Relaxed surfaces of RbClO4 (Pnma)

Miller indices refer to the conventional cell with roughly a = 9.1 Å, b = 5.7 Å, c = 7.4 Å. A slab's termination, or an adsorbate's site, needn't be the most stable one. Unless it was free, the lattice is the bulk crystal's, which may come from another functional.

A (210) slab (12 Cl, 48 O and 12 Rb atoms), relaxed in r2SCAN+rVV10:
72
Lattice="7.3775 0 0 0 14.5972 0 0 0 25.7841" pbc="T T F"
O 6.627 1.336 8.07
O 4.439 8.635 8.07
O 5.078 3.13 8.262
O 5.988 10.428 8.262
O 3.05 5.654 8.848
O 1.278 7.229 8.793
O 0.639 12.952 8.848
O 2.411 14.527 8.793
Cl 5.929 2.201 8.981
Rb 5.916 5.886 8.983
Cl 5.137 9.5 8.981
Rb 5.15 13.184 8.983
Cl 2.107 6.404 9.647
Cl 1.582 13.702 9.647
Rb 2.438 2.735 9.726
Rb 1.251 10.033 9.726
O 6.877 2.96 9.785
O 4.189 10.259 9.785
O 5.095 1.398 9.87
O 5.971 8.696 9.87
O 1.249 5.461 10.356
O 2.44 12.76 10.356
O 2.806 7.237 10.603
O 0.882 14.536 10.603
O 4.326 4.296 11.462
O 6.74 11.595 11.462
O 5.844 6.07 11.848
O 5.222 13.369 11.848
O 3.328 1.372 12.437
O 0.36 8.67 12.437
Rb 6.29 1.398 12.522
O 1.525 2.9 12.511
Cl 5.003 5.062 12.478
Rb 4.776 8.697 12.522
O 2.164 10.199 12.511
Cl 6.064 12.361 12.478
Cl 2.375 2.027 13.306
O 5.852 4.19 13.273
Rb 1.087 5.691 13.262
O 4.049 5.718 13.347
Cl 1.314 9.326 13.306
O 5.214 11.488 13.273
Rb 2.601 12.99 13.262
O 7.017 13.017 13.347
O 1.534 1.02 13.936
O 2.155 8.318 13.936
O 3.051 2.793 14.322
O 0.637 10.092 14.322
O 6.495 7.151 15.181
O 4.571 14.449 15.181
O 6.129 1.629 15.428
O 4.938 8.927 15.428
O 2.283 5.692 15.915
O 1.406 12.991 15.915
O 0.5 4.129 15.999
O 3.189 11.428 15.999
Cl 5.271 0.686 16.137
Rb 4.939 4.355 16.058
Cl 5.795 7.985 16.137
Rb 6.127 11.654 16.058
Rb 1.461 1.204 16.801
Cl 1.448 4.888 16.803
Rb 2.227 8.503 16.801
Cl 2.241 12.187 16.803
O 4.328 1.436 16.936
O 6.739 8.735 16.936
O 4.967 7.16 16.991
O 6.1 14.458 16.991
O 2.299 3.96 17.523
O 1.389 11.259 17.523
O 0.75 5.754 17.714
O 2.939 13.052 17.714

A (001) slab (8 Cl, 32 O and 8 Rb atoms), relaxed in r2SCAN+rVV10:
48
Lattice="5.6804 0 0 0 9.1658 0 0 0 29.7236" pbc="T T F"
O 1.42 7.457 7.952
O 1.42 0.65 8.283
Rb 4.26 6.21 8.799
O 0.236 3.863 8.906
O 2.604 3.863 8.906
Cl 1.42 8.53 8.923
Cl 1.42 3.952 9.737
O 0.236 8.404 9.769
O 2.604 8.404 9.769
Rb 4.26 1.68 9.981
O 1.42 5.219 10.44
O 1.42 2.853 10.686
O 4.26 6.347 11.683
O 4.26 3.979 11.883
Rb 1.42 7.496 12.386
O 3.081 0.729 12.609
O 5.44 0.729 12.609
Cl 4.26 5.227 12.605
O 3.08 5.309 13.449
O 5.44 5.309 13.449
Cl 4.26 0.643 13.455
Rb 1.42 2.915 13.642
O 4.26 8.554 14.165
O 4.26 1.755 14.385
O 1.42 7.411 15.339
O 1.42 0.612 15.558
Rb 4.26 6.251 16.082
O 0.24 3.857 16.275
O 2.6 3.857 16.275
Cl 1.42 8.523 16.269
Cl 1.42 3.938 17.119
O 0.241 8.437 17.115
O 2.6 8.437 17.115
Rb 4.26 1.67 17.338
O 1.42 5.187 17.84
O 1.42 2.819 18.041
O 4.26 6.313 19.038
O 4.26 3.947 19.284
Rb 1.42 7.486 19.743
O 3.076 0.762 19.954
O 5.444 0.762 19.954
Cl 4.26 5.214 19.987
Cl 4.26 0.635 20.801
O 3.076 5.303 20.817
O 5.445 5.303 20.817
Rb 1.42 2.956 20.925
O 4.26 8.516 21.441
O 4.26 1.708 21.771

A (110) slab (12 Cl, 48 O and 12 Rb atoms), relaxed in r2SCAN+rVV10:
72
Lattice="7.3775 0 0 0 10.7832 0 0 0 31.6181" pbc="T T F"
O 5.99 0.484 8.087
O 4.505 9.447 8.446
Cl 5.169 10.576 9.046
Rb 1.261 0.453 9.523
O 1.362 8.335 9.521
O 4.188 0.7 9.617
Rb 5.986 7.196 10.111
O 6.032 10.091 10.132
O 5.23 4.328 10.244
O 3.139 6.906 10.166
O 6.911 2.689 10.617
Cl 2.162 7.865 10.632
Cl 6.088 3.7 11.227
O 2.817 8.985 11.274
O 1.285 7.201 11.589
O 6.935 4.717 11.836
Rb 2.562 4.504 11.896
O 2.269 1.617 12.024
O 5.252 3.104 12.262
O 0.437 0.211 12.529
Rb 4.85 0.222 12.569
O 5.887 8.276 12.798
Cl 1.406 1.127 13.091
O 4.374 6.484 13.118
O 0.749 2.24 13.729
Cl 5.061 7.574 13.767
O 2.228 0.42 14.058
Rb 1.165 8.451 14.232
O 4.111 8.503 14.343
O 1.454 5.533 14.405
O 5.92 7.055 14.819
O 3.237 4.059 14.901
Rb 6.184 4.142 14.865
O 5.109 1.43 15.217
Cl 2.28 4.987 15.471
O 6.646 10.428 15.459
Cl 5.968 0.715 16.147
O 2.958 6.057 16.159
O 1.421 4.272 16.401
O 6.925 1.643 16.717
Rb 2.495 1.559 16.753
O 2.231 9.43 16.8
O 5.143 0.169 17.213
O 0.423 7.982 17.275
Rb 4.854 8.034 17.386
O 5.917 5.282 17.56
O 4.438 3.462 17.889
Cl 1.373 8.911 17.851
Cl 5.095 4.575 18.527
O 0.685 10.001 18.5
O 2.198 8.209 18.82
Rb 1.161 5.48 19.049
O 4.126 5.491 19.089
O 1.563 2.598 19.356
O 5.958 4.085 19.594
Rb 6.25 1.198 19.722
O 3.247 0.984 19.782
O 4.974 9.284 20.029
O 6.506 7.5 20.344
Cl 2.399 2.001 20.391
O 3.223 3.013 21.001
Cl 5.851 8.62 20.986
O 1.541 1.374 21.374
O 2.343 6.394 21.486
Rb 2.298 9.289 21.507
O 6.828 9.579 21.452
O 0.499 5.002 22.001
Rb 4.95 5.248 22.095
O 5.051 8.15 22.097
Cl 1.48 5.909 22.573
O 0.816 7.038 23.173
O 2.301 5.218 23.531

A (211) slab (16 Cl, 64 O and 16 Rb atoms), relaxed in r2SCAN+rVV10:
96
Lattice="9.311 0 0 -2.3801 12.8468 0 0 0 29.1775" pbc="T T F"
O 4.694 12.312 8.028
O 2.649 6.869 8.412
O 6.923 12.83 8.669
O 5.864 7.071 8.83
Cl 5.539 12.731 9.11
O 3.424 4.767 9.196
Rb 3.643 9.514 9.168
O 3.934 1.351 9.372
Cl 2.618 5.932 9.505
O 7.502 1.171 9.629
Rb 1.178 2.568 9.631
O 1.25 5.49 9.734
O -1.343 7.697 9.74
O 1.889 11.897 9.861
Cl 6.58 7.397 10.029
Rb -1.078 10.553 10.139
O 5.473 11.73 10.176
Cl 3.866 0.328 10.394
Rb 5.705 3.473 10.421
O 3.117 6.577 10.71
O 5.969 8.57 10.657
O 2.485 0.231 10.859
O 6.53 6.285 10.97
O 1.238 9.171 11.195
O 4.711 0.703 11.51
O 8.563 3.674 11.56
O 3.356 9.796 12.037
O 2.624 3.349 12.052
Rb 0.066 6.453 12.161
O -0.044 1.554 12.343
Cl 1.967 9.546 12.391
Cl 8.504 2.74 12.674
O -1.929 11.189 12.778
O 7.115 2.371 12.892
Rb 4.609 12.279 12.883
O 4.554 4.372 12.962
O 1.394 10.731 12.981
Rb 4.723 7.302 13.112
O -1.353 8.921 13.14
Cl 3.17 4.004 13.216
O 1.921 8.45 13.34
O 2.409 5.19 13.543
Cl 7.347 10.086 13.729
Rb 2.295 0.368 13.758
O -0.278 3.364 13.862
O 5.961 9.81 14.06
O 7.099 5.985 14.248
O 3.137 3.09 14.347
O 5.088 0.528 14.83
O -1.254 10.48 14.929
O -0.115 6.655 15.118
O 8.503 0.254 15.316
Rb 5.931 3.25 15.42
Cl 7.809 6.379 15.448
O 3.436 11.275 15.635
O 3.925 8.015 15.838
O 7.199 7.543 16.038
Cl 2.675 12.461 15.962
Rb 1.123 9.162 16.066
O 4.451 5.734 16.196
O 1.291 12.092 16.215
O 1.111 1.247 16.286
Rb 1.237 4.186 16.295
O 7.775 5.276 16.4
Cl 9.032 0.878 16.503
O 8.27 2.064 16.835
Cl 3.878 6.919 16.787
Rb 5.78 10.011 17.017
O 5.601 0.269 17.125
O 2.49 6.669 17.14
O 6.593 12.79 17.618
O 3.514 2.915 17.667
O 4.608 7.294 17.983
O -0.684 10.179 18.208
O 5.741 3.387 18.319
O -0.124 7.895 18.52
O 2.728 9.888 18.468
Rb 2.521 0.144 18.756
Cl 4.359 3.29 18.783
O 0.373 4.734 19.001
Rb 6.924 5.912 19.038
Cl -0.735 9.067 19.149
O 3.956 4.568 19.317
O 7.188 8.768 19.438
O 4.595 10.974 19.444
Rb 7.047 1.05 19.546
O 0.724 2.447 19.548
Cl 3.228 10.533 19.673
O 4.291 2.267 19.805
Rb 2.203 6.951 20.009
O 2.421 11.698 19.981
Cl 0.306 3.734 20.068
O -0.018 9.393 20.348
O 8.234 3.635 20.508
O 3.196 9.595 20.765
O 1.151 4.153 21.15

A (102) slab (16 Cl, 64 O and 16 Rb atoms), relaxed in r2SCAN+rVV10:
96
Lattice="5.6804 0 0 0 19.7604 0 0 0 30.889" pbc="T T F"
O 3.075 12.548 7.87
O 5.446 12.548 7.87
O 4.26 8.866 8.395
Rb 1.42 14.935 8.419
Cl 4.26 12.745 8.684
Rb 1.42 10.313 8.799
O 4.26 14.114 9.182
O 4.26 6.75 9.487
Cl 4.26 8.173 9.668
O 4.26 11.808 9.782
O 0.241 16.833 10.239
O 2.599 16.833 10.239
O 3.076 8.576 10.423
O 5.444 8.576 10.423
O 1.42 13.309 10.671
Cl 1.42 17.146 11.032
O 3.075 3.92 11.369
O 5.445 3.92 11.369
O 1.42 18.528 11.41
Rb 1.42 6.35 11.548
O 1.42 11.114 11.556
O 4.26 0.248 11.836
Cl 1.42 12.528 11.889
Rb 1.42 1.604 12.035
Rb 4.26 15.221 12.048
Cl 4.26 4.181 12.162
O 1.42 16.306 12.224
O 4.26 5.581 12.562
Rb 4.26 10.372 12.567
O 0.239 12.834 12.669
O 2.601 12.834 12.669
O 4.26 17.967 13.065
Cl 4.26 19.41 13.147
O 4.26 3.332 13.331
O 0.241 8.25 13.633
O 2.599 8.25 13.633
O 3.08 0.087 13.88
O 5.441 0.087 13.88
O 1.42 5.045 14.177
Cl 1.42 8.639 14.39
O 1.42 10.067 14.596
O 1.42 2.736 14.743
O 3.081 15.234 14.804
O 5.439 15.234 14.804
Rb 1.42 17.664 14.898
O 4.26 11.578 15.228
Cl 1.42 4.085 15.257
Rb 4.26 6.549 15.36
Rb 1.42 12.972 15.529
Cl 4.26 15.435 15.632
O 1.42 7.943 15.661
Rb 4.26 1.856 15.991
O 0.241 4.287 16.085
O 2.599 4.287 16.085
O 4.26 16.785 16.146
O 4.26 9.454 16.293
Cl 4.26 10.882 16.499
O 4.26 14.475 16.712
O 0.24 19.434 17.009
O 2.601 19.434 17.009
O 3.081 11.271 17.256
O 5.439 11.271 17.256
O 1.42 16.189 17.558
Cl 1.42 0.111 17.742
O 1.42 1.554 17.824
O 3.079 6.686 18.22
O 5.442 6.686 18.22
Rb 1.42 9.148 18.322
O 1.42 13.939 18.327
O 4.26 3.214 18.665
Cl 1.42 15.34 18.727
Rb 1.42 4.299 18.841
Rb 4.26 17.916 18.854
Cl 4.26 6.993 19
O 1.42 19.272 19.053
O 4.26 8.407 19.333
Rb 4.26 13.17 19.341
O 4.26 0.992 19.479
O 0.235 15.601 19.52
O 2.605 15.601 19.52
Cl 4.26 2.375 19.857
O 4.26 6.212 20.218
O 0.236 10.945 20.466
O 2.604 10.945 20.466
O 3.081 2.687 20.65
O 5.44 2.687 20.65
O 1.42 7.713 21.107
Cl 1.42 11.348 21.221
O 1.42 12.77 21.402
O 1.42 5.406 21.707
Rb 4.26 9.208 22.09
Cl 1.42 6.775 22.205
Rb 4.26 4.585 22.47
O 1.42 10.655 22.494
O 0.235 6.972 23.019
O 2.606 6.972 23.019

A (101) slab (8 Cl, 32 O and 8 Rb atoms), relaxed in r2SCAN+rVV10:
48
Lattice="5.6804 0 0 0 11.766 0 0 0 27.1742" pbc="T T F"
Rb 1.42 8.52 8.222
O 3.074 6.072 8.433
O 5.447 6.072 8.433
Cl 4.26 6.527 9.135
O 4.26 7.987 9.141
O 0.241 10.918 9.392
O 2.599 10.918 9.392
O 1.42 1.136 9.945
Rb 1.42 4.037 9.852
O 4.26 2.714 10.017
Cl 1.42 11.469 10.04
O 4.26 6.019 10.482
O 1.42 7.852 10.877
Cl 4.26 2.485 11.441
O 1.42 11.068 11.44
Rb 4.26 9.854 11.577
O 4.26 1.076 11.748
O 3.08 3.107 12.029
O 5.44 3.107 12.029
O 1.42 5.872 12.18
Cl 1.42 7.318 12.221
O 0.239 7.784 12.925
O 2.601 7.784 12.925
Rb 1.42 1.311 13.617
Rb 4.26 5.426 13.557
O 3.08 10.72 14.249
O 5.441 10.72 14.249
O 4.26 0.866 14.994
Cl 4.26 11.185 14.953
O 0.24 3.63 15.145
O 2.6 3.63 15.145
O 1.42 5.661 15.426
Rb 1.42 8.65 15.597
Cl 1.42 4.252 15.733
O 4.26 7.436 15.734
O 4.26 10.651 16.297
O 1.42 0.718 16.692
Cl 4.26 7.034 17.134
O 1.42 4.023 17.157
O 4.26 5.601 17.229
Rb 4.26 2.701 17.322
O 3.081 7.585 17.783
O 5.439 7.585 17.783
Cl 1.42 0.21 18.039
O 1.42 10.516 18.033
O 0.234 0.665 18.741
O 2.607 0.665 18.741
Rb 4.26 9.983 18.952

A (100) slab (8 Cl, 32 O and 8 Rb atoms), relaxed in r2SCAN+rVV10:
48
Lattice="5.6804 0 0 0 7.3775 0 0 0 35.4742" pbc="T T F"
O 1.42 3.778 8.469
O 0.242 5.631 9.388
O 2.598 5.631 9.388
Cl 1.42 4.789 9.491
Rb 1.42 1.024 10.149
O 1.42 4.129 10.798
O 4.26 0.433 11.336
Rb 4.26 4.894 11.627
O 3.079 2.185 12.39
O 5.441 2.185 12.39
Cl 4.26 1.343 12.47
O 1.42 6.735 12.643
O 4.26 0.609 13.71
Cl 1.42 6.005 13.886
O 0.242 5.158 13.965
O 2.598 5.158 13.965
Rb 1.42 2.5 14.782
O 1.42 6.922 15.009
O 4.26 3.228 15.946
Rb 4.26 6.188 16.13
O 3.081 1.457 16.977
O 5.44 1.457 16.977
Cl 4.26 2.303 17.062
O 1.42 4.36 17.16
O 4.26 3.017 18.314
Cl 1.42 5.075 18.412
O 0.241 5.921 18.497
O 2.6 5.921 18.497
Rb 1.42 1.19 19.344
O 1.42 4.149 19.528
O 4.26 0.455 20.465
Rb 4.26 4.878 20.692
O 3.082 2.22 21.51
O 5.438 2.22 21.51
Cl 4.26 1.372 21.589
O 1.42 6.769 21.764
O 4.26 0.642 22.831
Cl 1.42 6.035 23.004
O 0.239 5.192 23.085
O 2.601 5.192 23.085
Rb 1.42 2.484 23.847
O 1.42 6.944 24.138
O 4.26 3.249 24.676
Rb 4.26 6.354 25.325
Cl 4.26 2.588 25.983
O 3.082 1.746 26.087
O 5.438 1.746 26.087
O 4.26 3.599 27.005

A (100) slab (8 Cl, 32 O and 8 Rb atoms), relaxed in r2SCAN+rVV10:
48
Lattice="5.6804 0 0 0 7.3775 0 0 0 33.1363" pbc="T T F"
O 4.26 3.104 7.809
Rb 4.26 5.93 8.318
O 3.082 1.32 8.833
O 5.438 1.32 8.833
Cl 4.26 2.167 8.907
O 1.42 4.635 9.125
O 4.26 2.893 10.168
Cl 1.42 5.208 10.449
O 0.239 6.041 10.616
O 2.601 6.041 10.616
Rb 1.42 1.311 11.275
O 1.42 4.18 11.465
O 4.26 0.448 12.543
Rb 4.26 4.854 12.69
O 3.08 2.242 13.533
O 5.44 2.242 13.533
Cl 4.26 1.396 13.634
O 1.42 6.69 13.679
O 4.26 0.713 14.905
Cl 1.42 5.992 14.94
O 0.241 5.145 15.035
O 2.599 5.145 15.035
Rb 1.42 2.503 15.922
O 1.42 6.929 16.045
O 4.26 3.241 17.091
Rb 4.26 6.192 17.214
O 3.081 1.456 18.101
O 5.439 1.456 18.101
Cl 4.26 2.303 18.196
O 1.42 4.402 18.232
O 4.26 3.001 19.457
Cl 1.42 5.084 19.502
O 0.24 5.931 19.603
O 2.6 5.931 19.603
Rb 1.42 1.165 20.446
O 1.42 4.136 20.594
O 4.26 0.492 21.671
Rb 4.26 5 21.861
O 3.079 2.353 22.52
O 5.441 2.353 22.52
Cl 4.26 1.52 22.687
O 1.42 6.582 22.969
O 4.26 0.946 24.012
Cl 1.42 5.855 24.229
O 0.242 5.009 24.303
O 2.598 5.009 24.303
Rb 1.42 2.242 24.818
O 1.42 6.792 25.327

A (102) slab (16 Cl, 64 O and 16 Rb atoms), relaxed in r2SCAN+rVV10:
96
Lattice="5.6804 0 0 0 19.7604 0 0 0 29.7929" pbc="T T F"
O 0.235 17.005 8.127
O 2.605 17.005 8.127
O 1.42 13.296 8.341
Cl 1.42 17.158 8.926
O 3.075 3.847 9.192
O 5.445 3.847 9.192
O 1.42 11.085 9.214
Rb 1.42 6.205 9.457
Cl 1.42 12.509 9.533
O 1.42 18.464 9.565
O 4.26 0.299 9.694
Rb 1.42 1.44 9.738
Rb 4.26 15.254 9.702
Cl 4.26 4.187 9.953
O 1.42 16.145 9.992
O 4.26 5.637 10.178
O 0.238 12.802 10.336
O 2.602 12.802 10.336
Rb 4.26 10.494 10.375
O 4.26 18.032 10.954
Cl 4.26 19.469 11.011
O 4.26 3.502 11.214
O 0.241 8.241 11.25
O 2.599 8.241 11.25
O 3.081 0.168 11.739
O 5.44 0.168 11.739
O 1.42 5.075 12.011
Cl 1.42 8.644 12.012
O 1.42 10.068 12.198
O 1.42 2.759 12.547
O 3.083 15.246 12.552
O 5.438 15.246 12.552
Rb 1.42 17.652 12.572
O 4.26 11.616 12.94
Cl 1.42 4.097 13.082
Rb 4.26 6.578 13.104
Rb 1.42 12.994 13.176
O 1.42 7.956 13.281
Cl 4.26 15.451 13.38
Rb 4.26 1.875 13.774
O 0.241 4.298 13.908
O 2.599 4.298 13.908
O 4.26 16.809 13.881
O 4.26 9.472 13.965
Cl 4.26 10.902 14.204
O 4.26 14.506 14.471
O 0.239 19.506 14.836
O 2.601 19.506 14.836
O 3.079 11.272 14.956
O 5.442 11.272 14.956
O 1.42 16.272 15.322
Cl 1.42 0.115 15.589
O 1.42 1.545 15.828
O 3.081 6.72 15.885
O 5.439 6.72 15.885
O 1.42 13.969 15.912
Rb 1.42 9.142 16.019
Cl 1.42 15.327 16.413
O 4.26 3.062 16.512
Rb 4.26 17.784 16.617
Rb 1.42 4.44 16.689
Cl 4.26 6.92 16.711
O 1.42 19.162 16.853
O 4.26 8.258 17.245
Rb 4.26 13.125 17.221
O 0.242 15.532 17.24
O 2.598 15.532 17.24
O 4.26 0.949 17.595
Cl 4.26 2.374 17.781
O 4.26 5.943 17.782
O 0.241 10.849 18.054
O 2.6 10.849 18.054
O 3.081 2.777 18.543
O 5.44 2.777 18.543
O 1.42 7.516 18.578
Cl 1.42 11.308 18.782
O 1.42 12.746 18.839
Rb 1.42 0.523 19.418
O 3.078 17.976 19.457
O 5.443 17.976 19.457
O 1.42 5.38 19.615
Cl 1.42 6.83 19.84
O 4.26 14.632 19.801
Rb 4.26 9.577 20.055
O 1.42 10.719 20.099
Rb 1.42 15.524 20.091
O 4.26 12.314 20.228
Rb 4.26 4.812 20.335
Cl 4.26 18.268 20.26
O 0.235 7.171 20.601
O 2.605 7.171 20.601
O 4.26 19.693 20.579
Cl 4.26 13.62 20.867
O 4.26 17.482 21.452
O 3.075 13.773 21.666
O 5.445 13.773 21.666

A (001) slab (12 Cl, 48 O and 12 Rb atoms), relaxed in r2SCAN+rVV10 with the first 28 atoms held:
72
Lattice="5.6804 0 0 0 9.1658 0 0 0 37.1011" pbc="T T F"
O 4.26 8.544 14.155
O 4.26 1.744 14.396
O 1.42 7.422 15.327
O 1.42 0.621 15.569
Rb 4.26 6.243 16.057
O 0.24 3.849 16.3
O 2.6 3.849 16.3
Cl 1.42 8.525 16.267
Cl 1.42 3.942 17.145
O 0.24 8.432 17.112
O 2.6 8.432 17.112
Rb 4.26 1.661 17.355
O 1.42 5.204 17.844
O 1.42 2.839 18.085
O 4.26 6.327 19.016
O 4.26 3.962 19.257
Rb 1.42 7.505 19.746
O 3.08 0.734 19.989
O 5.441 0.734 19.989
Cl 4.26 5.224 19.956
Cl 4.26 0.641 20.834
O 3.08 5.317 20.801
O 5.441 5.317 20.801
Rb 1.42 2.922 21.044
O 4.26 8.544 21.532
O 4.26 1.744 21.774
O 1.42 7.422 22.705
O 1.42 0.621 22.946
O 1.42 7.46 7.947
O 1.42 0.651 8.285
Rb 4.26 6.205 8.79
O 0.236 3.857 8.908
O 2.604 3.857 8.908
Cl 1.42 8.529 8.921
Cl 1.42 3.95 9.739
O 0.236 8.4 9.766
O 2.604 8.4 9.766
Rb 4.26 1.677 9.981
O 1.42 5.222 10.434
O 1.42 2.857 10.693
O 4.26 6.338 11.674
O 4.26 3.971 11.881
Rb 1.42 7.496 12.381
O 3.081 0.734 12.611
O 5.44 0.734 12.611
Cl 4.26 5.222 12.599
O 3.08 5.305 13.443
O 5.44 5.305 13.443
Cl 4.26 0.64 13.456
Rb 1.42 2.915 13.66
Rb 4.26 6.251 23.441
Cl 1.42 8.525 23.645
O 0.24 3.861 23.658
O 2.6 3.861 23.658
Cl 1.42 3.944 24.503
O 0.24 8.432 24.49
O 2.6 8.432 24.49
Rb 4.26 1.67 24.72
O 1.42 5.195 25.22
O 1.42 2.828 25.427
O 4.26 6.309 26.408
O 4.26 3.944 26.667
Rb 1.42 7.489 27.12
O 3.076 0.766 27.335
O 5.445 0.766 27.335
Cl 4.26 5.215 27.362
Cl 4.26 0.636 28.18
O 3.076 5.309 28.193
O 5.444 5.309 28.193
Rb 1.42 2.96 28.312
O 4.26 8.515 28.816
O 4.26 1.706 29.155

A (210) slab (20 Cl, 80 O and 20 Rb atoms), relaxed in r2SCAN+rVV10 with the first 48 atoms held:
120
Lattice="7.3775 0 0 0 14.5972 0 0 0 32.9177" pbc="T T F"
Cl 2.283 2.037 13.285
O 5.939 4.192 13.313
Rb 1.195 5.693 13.293
Cl 1.405 9.336 13.285
O 5.127 11.491 13.313
Rb 2.493 12.991 13.293
O 4.154 5.745 13.358
O 6.912 13.044 13.358
O 1.439 1.06 13.954
O 2.25 8.359 13.954
O 2.982 2.83 14.267
O 0.707 10.128 14.267
O 6.671 7.138 15.084
O 4.396 14.436 15.084
O 5.939 1.609 15.397
O 5.127 8.907 15.397
O 0.466 4.222 15.993
O 2.25 5.775 16.038
O 3.223 11.521 15.993
O 1.439 13.074 16.038
Cl 5.094 0.631 16.066
Rb 4.884 4.275 16.058
Cl 5.972 7.93 16.066
Rb 6.182 11.573 16.058
Rb 1.195 1.272 16.86
O 4.154 1.324 16.924
Cl 1.405 4.915 16.852
O 5.127 7.07 16.879
Rb 2.493 8.57 16.86
O 6.912 8.623 16.924
Cl 2.283 12.214 16.852
O 5.939 14.369 16.879
O 2.25 3.938 17.52
O 1.439 11.236 17.52
O 0.707 5.707 17.834
O 2.982 13.006 17.834
O 6.671 2.717 18.65
O 4.396 10.015 18.65
O 5.127 4.486 18.964
O 5.939 11.785 18.964
O 2.25 1.354 19.605
Cl 5.972 3.509 19.633
O 3.223 7.1 19.56
Rb 6.182 7.152 19.625
O 1.439 8.653 19.605
Cl 5.094 10.808 19.633
O 0.466 14.399 19.56
Rb 4.884 14.451 19.625
O 6.595 1.311 8.027
O 4.471 8.61 8.027
O 5.071 3.124 8.238
O 5.995 10.423 8.238
O 1.327 7.217 8.813
O 2.361 14.515 8.813
Cl 5.915 2.181 8.946
O 3.094 5.634 8.856
Cl 5.151 9.479 8.946
O 0.595 12.933 8.856
Rb 5.965 5.859 8.974
Rb 5.102 13.157 8.974
Rb 2.439 2.727 9.725
O 6.877 2.923 9.749
Cl 2.159 6.388 9.661
Rb 1.249 10.026 9.725
O 4.189 10.222 9.749
Cl 1.53 13.687 9.661
O 5.075 1.382 9.835
O 5.991 8.681 9.835
O 1.301 5.448 10.375
O 2.387 12.747 10.375
O 2.869 7.218 10.613
O 0.82 14.516 10.613
O 4.396 4.265 11.514
O 6.67 11.564 11.514
O 5.938 6.034 11.837
O 5.128 13.333 11.837
O 3.224 1.346 12.428
O 0.465 8.645 12.428
Rb 6.202 1.395 12.489
O 1.438 2.897 12.47
Cl 5.094 5.053 12.5
Rb 4.864 8.694 12.489
O 2.25 10.195 12.47
Cl 5.972 12.351 12.5
Cl 1.405 0.494 20.418
O 5.127 2.65 20.447
Rb 2.513 4.151 20.429
Cl 2.283 7.792 20.418
O 5.939 9.948 20.447
Rb 1.176 11.45 20.429
O 6.913 4.2 20.489
O 4.154 11.499 20.489
O 1.439 6.811 21.081
O 2.249 14.109 21.081
O 0.708 1.281 21.404
O 2.981 8.58 21.404
O 4.509 5.627 22.305
O 6.558 12.926 22.305
O 4.99 0.098 22.542
O 6.076 7.397 22.542
O 1.386 4.164 23.083
O 2.303 11.463 23.083
O 3.188 2.623 23.168
Rb 6.128 2.819 23.193
O 0.501 9.922 23.168
Rb 4.938 10.118 23.193
Cl 5.219 6.457 23.256
Cl 5.847 13.755 23.256
Rb 1.413 6.986 23.943
Rb 2.276 14.285 23.943
Cl 2.227 3.365 23.972
Cl 1.462 10.664 23.972
O 6.05 5.628 24.105
O 4.284 7.211 24.062
O 5.016 12.927 24.105
O 6.783 14.51 24.062
O 1.382 2.422 24.679
O 2.307 9.721 24.679
O 2.907 4.235 24.89
O 0.782 11.534 24.89
